Relaxed structures from a DFT study of CH3CHC adsorbed on Pt(111)

They can include metastable forms and reference structures, such as a clean host or a free molecule. Learned potentials proposed many of the starting structures, and made any amorphous part.

A slab (C3H4Pt76), relaxed in rev-vdW-DF2 with the first 38 atoms held:
83
Lattice="12.1874 0 0 -6.0937 10.5546 0 0 0 25" pbc="T T F"
Pt 0 0 6
Pt 4.811 0.555 6
Pt 9.622 1.111 6
Pt 2.245 1.667 6
Pt 7.056 2.222 6
Pt -0.321 2.777 6
Pt 4.49 3.333 6
Pt 9.301 3.889 6
Pt 1.924 4.444 6
Pt 6.735 5 6
Pt -0.641 5.555 6
Pt 4.169 6.111 6
Pt -3.207 6.666 6
Pt 1.604 7.222 6
Pt 6.414 7.777 6
Pt -0.962 8.333 6
Pt 3.849 8.888 6
Pt -3.528 9.444 6
Pt 1.283 9.999 6
Pt 3.207 0.37 8.283
Pt 8.018 0.926 8.283
Pt 0.641 1.481 8.283
Pt 5.452 2.037 8.283
Pt 10.263 2.592 8.283
Pt 2.886 3.148 8.283
Pt 7.697 3.703 8.283
Pt 0.321 4.259 8.283
Pt 5.132 4.814 8.283
Pt -2.245 5.37 8.283
Pt 2.566 5.925 8.283
Pt 7.377 6.481 8.283
Pt 0 7.036 8.283
Pt 4.811 7.592 8.283
Pt -2.566 8.147 8.283
Pt 2.245 8.703 8.283
Pt -5.132 9.258 8.283
Pt -0.321 9.814 8.283
Pt 4.49 10.369 8.283
Pt 1.59 0.187 10.532
Pt 11.221 1.303 10.534
Pt 3.851 1.853 10.532
Pt 8.655 2.409 10.537
Pt 1.281 2.979 10.534
Pt 6.091 3.515 10.534
Pt -1.279 4.09 10.537
Pt 3.527 4.635 10.539
Pt 8.335 5.192 10.534
Pt 5.768 6.303 10.536
Pt -1.601 6.861 10.535
Pt -4.181 7.971 10.537
Pt -1.924 9.636 10.538
Pt 6.433 0.716 10.602
Pt 0.975 5.772 10.567
Pt 3.205 7.416 10.57
Pt 0.656 8.519 10.578
Pt 5.421 9.076 10.569
Pt 2.883 10.175 10.582
Pt 0.001 0.024 12.837
Pt 4.74 0.608 12.848
Pt 9.633 1.175 12.81
Pt 2.223 1.684 12.824
Pt 7.041 2.313 12.846
Pt -0.323 2.804 12.83
Pt 4.479 3.351 12.84
Pt 9.299 3.932 12.83
Pt 1.921 4.44 12.838
Pt 6.744 5.035 12.834
Pt -0.646 5.575 12.835
Pt 4.204 6.08 12.831
Pt -3.206 6.688 12.828
Pt 6.436 7.789 12.84
Pt -1.006 8.353 12.816
Pt -3.545 9.472 12.835
Pt 1.592 7.164 12.951
Pt 3.931 8.9 12.956
Pt 1.168 10.161 12.96
C 2.267 8.701 14.004
C 1.659 9.47 15.024
H 9.392 0.275 15.413
H 0.736 9.056 15.447
C 2.398 10.434 15.906
H 7.842 0.718 16.195
H 2.707 9.913 16.829

A slab (C3H4Pt76), relaxed in rev-vdW-DF2 with the first 38 atoms held:
83
Lattice="12.1874 0 0 -6.0937 10.5546 0 0 0 25" pbc="T T F"
Pt 0 0 6
Pt 4.811 0.555 6
Pt 9.622 1.111 6
Pt 2.245 1.667 6
Pt 7.056 2.222 6
Pt -0.321 2.777 6
Pt 4.49 3.333 6
Pt 9.301 3.889 6
Pt 1.924 4.444 6
Pt 6.735 5 6
Pt -0.641 5.555 6
Pt 4.169 6.111 6
Pt -3.207 6.666 6
Pt 1.604 7.222 6
Pt 6.414 7.777 6
Pt -0.962 8.333 6
Pt 3.849 8.888 6
Pt -3.528 9.444 6
Pt 1.283 9.999 6
Pt 3.207 0.37 8.283
Pt 8.018 0.926 8.283
Pt 0.641 1.481 8.283
Pt 5.452 2.037 8.283
Pt 10.263 2.592 8.283
Pt 2.886 3.148 8.283
Pt 7.697 3.703 8.283
Pt 0.321 4.259 8.283
Pt 5.132 4.814 8.283
Pt -2.245 5.37 8.283
Pt 2.566 5.925 8.283
Pt 7.377 6.481 8.283
Pt 0 7.036 8.283
Pt 4.811 7.592 8.283
Pt -2.566 8.147 8.283
Pt 2.245 8.703 8.283
Pt -5.132 9.258 8.283
Pt -0.321 9.814 8.283
Pt 4.49 10.369 8.283
Pt 1.594 0.182 10.542
Pt 11.218 1.293 10.531
Pt 1.28 2.96 10.535
Pt -1.292 4.074 10.537
Pt 3.525 4.619 10.527
Pt 8.332 5.177 10.541
Pt 0.959 5.745 10.539
Pt 5.77 6.281 10.539
Pt -1.606 6.856 10.529
Pt 3.203 7.403 10.54
Pt -4.174 7.958 10.536
Pt 5.442 9.066 10.539
Pt 6.416 0.738 10.577
Pt 3.848 1.83 10.574
Pt 8.646 2.401 10.559
Pt 6.099 3.493 10.565
Pt 0.647 8.537 10.566
Pt -1.926 9.644 10.573
Pt 2.873 10.179 10.562
Pt 9.671 1.117 12.825
Pt 2.19 1.688 12.842
Pt -0.333 2.796 12.83
Pt 4.453 3.379 12.824
Pt 9.309 3.9 12.841
Pt 1.909 4.449 12.835
Pt 6.726 5.01 12.841
Pt -0.64 5.555 12.829
Pt 4.161 6.116 12.831
Pt -3.222 6.662 12.83
Pt 1.603 7.213 12.841
Pt 6.4 7.77 12.83
Pt -0.982 8.289 12.819
Pt 3.861 8.878 12.846
Pt -3.578 9.42 12.837
Pt 6.086 10.547 12.837
Pt 4.687 0.549 12.949
Pt 7.081 2.277 12.96
Pt 1.324 9.957 12.967
C 6.457 0.746 14.049
C 5.46 0.657 15.053
H -0.506 9.087 15.442
H 5.119 1.614 15.468
C -0.846 10.013 15.929
H -1.907 9.91 16.196
H -0.275 10.146 16.865
